Relaxed structures: Ta4GaAlC2

Films of Ta4GaAlC2 with (11-20) faces were cut to different thicknesses. Each has the bulk's composition, and bare surfaces. The in-plane lattice was held at the bulk's, and all atoms relaxed.

Ta4GaAlC2 (P-6m2), relaxed in PBEsol:
{"group": "P-6m2", "cell": {"a": 3.079, "c": 13.686}, "sites": [["Al", "1b", 0, 0, 0.5], ["C", "2h", "1/3", "2/3", 0.2476], ["Ga", "1e", "2/3", "1/3", 0], ["Ta", "2g", 0, 0, 0.1574], ["Ta", "2i", "2/3", "1/3", 0.338]]}

Ta4GaAlC2 (P-6m2), relaxed in r2SCAN+D3(BJ)-ATM:
{"group": "P-6m2", "cell": {"a": 3.08, "c": 13.731}, "sites": [["Al", "1b", 0, 0, 0.5], ["C", "2h", "1/3", "2/3", 0.2478], ["Ga", "1e", "2/3", "1/3", 0], ["Ta", "2g", 0, 0, 0.1569], ["Ta", "2i", "2/3", "1/3", 0.3388]]}

The (11-20) surface of Ta4GaAlC2 (P-6m2), 4.6 Å film, relaxed in r2SCAN:
24
Lattice="13.7647 0 0 0 5.3481 0 0 0 16.0791" pbc="T T F"
C 3.38 4.445 6.516
C 10.384 4.445 6.516
Ta 2.324 0.86 6.555
Ta 11.441 0.86 6.555
Al 6.882 1.111 6.629
Ga 0 2.356 6.604
Ta 4.522 2.738 6.564
Ta 9.243 2.738 6.564
Ga 0 0.004 8.04
Ta 4.656 0.018 8.04
Ta 9.108 0.018 8.04
C 3.408 1.81 8.04
C 10.356 1.81 8.04
Ta 2.117 3.558 8.04
Al 6.882 3.599 8.04
Ta 11.647 3.558 8.04
Ta 2.324 0.86 9.524
Ta 11.441 0.86 9.524
Al 6.882 1.111 9.45
Ga 0 2.356 9.475
Ta 4.522 2.738 9.515
Ta 9.243 2.738 9.515
C 3.38 4.445 9.563
C 10.384 4.445 9.563

The (11-20) surface of Ta4GaAlC2 (P-6m2), 4.6 Å film, relaxed in PBEsol:
24
Lattice="13.6858 0 0 0 5.3331 0 0 0 16.0791" pbc="T T F"
C 3.37 4.438 6.522
C 10.316 4.438 6.522
Ta 2.296 0.854 6.571
Ta 11.389 0.854 6.571
Al 6.843 1.082 6.619
Ga 0 2.386 6.61
Ta 4.507 2.73 6.576
Ta 9.179 2.73 6.576
Ga 0 0.001 8.04
Ta 4.632 0.018 8.04
Ta 9.053 0.018 8.04
C 3.394 1.798 8.04
C 10.292 1.798 8.04
Ta 2.117 3.545 8.04
Ta 11.569 3.545 8.04
Al 6.843 3.579 8.04
Ta 2.296 0.854 9.508
Ta 11.389 0.854 9.508
Al 6.843 1.082 9.46
Ga 0 2.386 9.47
Ta 4.507 2.73 9.503
Ta 9.179 2.73 9.503
C 3.37 4.438 9.557
C 10.316 4.438 9.557

The (11-20) surface of Ta4GaAlC2 (P-6m2), 4.6 Å film, relaxed in r2SCAN+D3(BJ)-ATM:
24
Lattice="13.7324 0 0 0 5.3346 0 0 0 16.0791" pbc="T T F"
C 3.371 4.433 6.514
C 10.361 4.433 6.514
Ta 2.316 0.859 6.554
Ta 11.417 0.859 6.554
Al 6.866 1.099 6.63
Ga 0 2.357 6.604
Ta 4.516 2.73 6.564
Ta 9.217 2.73 6.564
Ga 0 0.009 8.04
Ta 4.647 0.017 8.04
Ta 9.086 0.017 8.04
C 3.4 1.806 8.04
C 10.332 1.806 8.04
Ta 2.11 3.55 8.04
Al 6.866 3.588 8.04
Ta 11.623 3.55 8.04
Al 6.866 1.099 9.449
Ta 2.316 0.859 9.525
Ta 11.417 0.859 9.525
Ga 0 2.357 9.475
Ta 4.516 2.73 9.515
Ta 9.217 2.73 9.515
C 3.371 4.433 9.565
C 10.361 4.433 9.565

The (11-20) surface of Ta4GaAlC2 (P-6m2), 6.2 Å film, relaxed in r2SCAN:
32
Lattice="13.7647 0 0 0 5.3481 0 0 0 17.6186" pbc="T T F"
Ta 2.344 0.859 6.505
Ta 11.421 0.859 6.505
Ta 4.489 2.718 6.53
Ta 9.276 2.718 6.53
C 3.401 4.454 6.527
C 10.364 4.454 6.527
Al 6.882 1.168 6.902
Ga 0 2.338 6.861
Ga 0 5.212 7.749
Al 6.882 3.709 7.825
Ta 2.155 3.562 8.05
Ta 11.61 3.562 8.05
Ta 4.638 0.016 8.064
Ta 9.127 0.016 8.064
C 3.391 1.787 8.06
C 10.373 1.787 8.06
Ta 2.155 0.888 9.569
Ta 11.61 0.888 9.569
Ta 4.638 2.69 9.554
Ta 9.127 2.69 9.554
C 3.391 4.461 9.559
C 10.373 4.461 9.559
Al 6.882 1.035 9.794
Ga 0 2.538 9.87
Al 6.882 3.842 10.716
Ga 0 5.012 10.757
Ta 4.489 0.044 11.089
Ta 9.276 0.044 11.089
C 3.401 1.78 11.092
C 10.364 1.78 11.092
Ta 2.344 3.533 11.114
Ta 11.421 3.533 11.114

The (11-20) surface of Ta4GaAlC2 (P-6m2), 6.2 Å film, relaxed in PBEsol:
32
Lattice="13.6858 0 0 0 5.3331 0 0 0 17.6186" pbc="T T F"
Ta 2.291 0.843 6.533
Ta 11.395 0.843 6.533
C 3.377 4.44 6.512
C 10.309 4.44 6.512
Ta 4.49 2.721 6.568
Ta 9.195 2.721 6.568
Ga 0 2.385 6.744
Al 6.843 1.113 6.821
Ga 0 5.253 7.794
Al 6.843 3.654 7.867
Ta 4.596 0.016 8.05
Ta 9.09 0.016 8.05
Ta 2.137 3.551 8.032
Ta 11.549 3.551 8.032
C 3.361 1.781 8.065
C 10.324 1.781 8.065
Ta 2.137 0.884 9.587
Ta 11.549 0.884 9.587
Ta 4.596 2.682 9.569
Ta 9.09 2.682 9.569
C 3.361 4.447 9.554
C 10.324 4.447 9.554
Al 6.843 0.987 9.751
Ga 0 2.587 9.824
Al 6.843 3.78 10.798
Ga 0 5.052 10.874
Ta 4.49 0.055 11.051
Ta 9.195 0.055 11.051
C 3.377 1.773 11.106
C 10.309 1.773 11.106
Ta 2.291 3.51 11.086
Ta 11.395 3.51 11.086

The (11-20) surface of Ta4GaAlC2 (P-6m2), 6.2 Å film, relaxed in r2SCAN+D3(BJ)-ATM:
32
Lattice="13.7324 0 0 0 5.3346 0 0 0 17.6186" pbc="T T F"
Ta 2.332 0.857 6.505
Ta 11.401 0.857 6.505
Ta 4.484 2.711 6.533
Ta 9.248 2.711 6.533
C 3.392 4.442 6.524
C 10.341 4.442 6.524
Ga 0 2.342 6.843
Al 6.866 1.155 6.895
Al 6.866 3.69 7.835
Ga 0 5.212 7.758
Ta 2.146 3.553 8.046
Ta 11.587 3.553 8.046
Ta 4.627 0.015 8.063
Ta 9.105 0.015 8.063
C 3.381 1.782 8.06
C 10.352 1.782 8.06
Ta 2.146 0.886 9.572
Ta 11.587 0.886 9.572
Ta 4.627 2.682 9.556
Ta 9.105 2.682 9.556
C 3.381 4.449 9.558
C 10.352 4.449 9.558
Al 6.866 1.023 9.783
Ga 0 2.545 9.86
Al 6.866 3.822 10.723
Ga 0 5.009 10.776
Ta 4.484 0.044 11.086
Ta 9.248 0.044 11.086
C 3.392 1.775 11.094
C 10.341 1.775 11.094
Ta 2.332 3.524 11.114
Ta 11.401 3.524 11.114

The (11-20) surface of Ta4GaAlC2 (P-6m2), 7.7 Å film, relaxed in r2SCAN:
40
Lattice="13.7647 0 0 0 5.3481 0 0 0 19.1581" pbc="T T F"
Ta 2.307 0.854 6.496
Ta 11.457 0.854 6.496
C 3.398 4.452 6.486
C 10.366 4.452 6.486
Ga 0 2.382 6.566
Ta 4.529 2.724 6.574
Ta 9.236 2.724 6.574
Al 6.882 1.081 6.744
Ga 0 5.338 7.835
Ta 4.619 0.022 8.015
Ta 9.146 0.022 8.015
Ta 2.124 3.557 7.957
Al 6.882 3.631 8.014
Ta 11.641 3.557 7.957
C 3.358 1.785 8.053
C 10.407 1.785 8.053
Ta 2.139 0.885 9.579
Al 6.882 0.874 9.579
Ta 11.626 0.885 9.579
Ga 0 2.679 9.579
Ta 4.588 2.688 9.579
Ta 9.177 2.688 9.579
C 3.338 4.452 9.579
C 10.427 4.452 9.579
Ta 4.619 0.022 11.144
Ta 9.146 0.022 11.144
C 3.358 1.785 11.105
C 10.407 1.785 11.105
Al 6.882 3.631 11.144
Ta 2.124 3.557 11.201
Ta 11.641 3.557 11.201
Ga 0 5.338 11.323
Al 6.882 1.081 12.414
Ga 0 2.382 12.592
Ta 4.529 2.724 12.584
Ta 9.236 2.724 12.584
Ta 2.307 0.854 12.663
Ta 11.457 0.854 12.663
C 3.398 4.452 12.672
C 10.366 4.452 12.672

The (11-20) surface of Ta4GaAlC2 (P-6m2), 7.7 Å film, relaxed in PBEsol:
40
Lattice="13.6858 0 0 0 5.3331 0 0 0 19.1581" pbc="T T F"
Ta 2.265 0.833 6.536
Ta 11.421 0.833 6.536
C 3.38 4.438 6.484
C 10.306 4.438 6.484
Ga 0 2.409 6.603
Ta 4.537 2.736 6.6
Ta 9.148 2.736 6.6
Al 6.843 1.047 6.706
Ga 0 5.317 7.858
Ta 4.595 0.02 8.016
Ta 9.09 0.02 8.016
C 3.354 1.783 8.045
C 10.332 1.783 8.045
Ta 2.127 3.551 7.977
Al 6.843 3.605 7.996
Ta 11.559 3.551 7.977
Ta 2.142 0.889 9.579
Al 6.843 0.883 9.579
Ta 11.544 0.889 9.579
Ga 0 2.67 9.579
Ta 4.567 2.68 9.579
Ta 9.119 2.68 9.579
C 3.335 4.443 9.579
C 10.351 4.443 9.579
Ta 4.595 0.02 11.142
Ta 9.09 0.02 11.142
C 3.354 1.783 11.113
C 10.332 1.783 11.113
Ta 2.127 3.551 11.181
Al 6.843 3.605 11.162
Ta 11.559 3.551 11.181
Ga 0 5.317 11.3
Al 6.843 1.047 12.452
Ta 2.265 0.833 12.622
Ta 11.421 0.833 12.622
Ga 0 2.409 12.555
Ta 4.537 2.736 12.558
Ta 9.148 2.736 12.558
C 3.38 4.438 12.675
C 10.306 4.438 12.675

The (11-20) surface of Ta4GaAlC2 (P-6m2), 7.7 Å film, relaxed in r2SCAN+D3(BJ)-ATM:
40
Lattice="13.7324 0 0 0 5.3346 0 0 0 19.1581" pbc="T T F"
Ta 2.298 0.851 6.499
Ta 11.435 0.851 6.499
C 3.391 4.441 6.487
C 10.341 4.441 6.487
Ga 0 2.383 6.572
Ta 4.526 2.718 6.577
Ta 9.207 2.718 6.577
Al 6.866 1.072 6.744
Ga 0 5.329 7.845
Ta 4.612 0.021 8.018
Ta 9.121 0.021 8.018
Ta 2.118 3.55 7.961
Ta 11.615 3.55 7.961
Al 6.866 3.616 8.021
C 3.352 1.78 8.053
C 10.38 1.78 8.053
Ta 2.131 0.883 9.579
Al 6.866 0.873 9.579
Ta 11.601 0.883 9.579
Ga 0 2.678 9.579
Ta 4.582 2.681 9.579
Ta 9.151 2.681 9.579
C 3.331 4.441 9.579
C 10.401 4.441 9.579
Ta 4.612 0.021 11.141
Ta 9.121 0.021 11.141
C 3.352 1.78 11.105
C 10.38 1.78 11.105
Al 6.866 3.616 11.137
Ta 2.118 3.55 11.197
Ta 11.615 3.55 11.197
Ga 0 5.329 11.313
Al 6.866 1.072 12.414
Ga 0 2.383 12.586
Ta 4.526 2.718 12.581
Ta 9.207 2.718 12.581
Ta 2.298 0.851 12.659
Ta 11.435 0.851 12.659
C 3.391 4.441 12.671
C 10.341 4.441 12.671
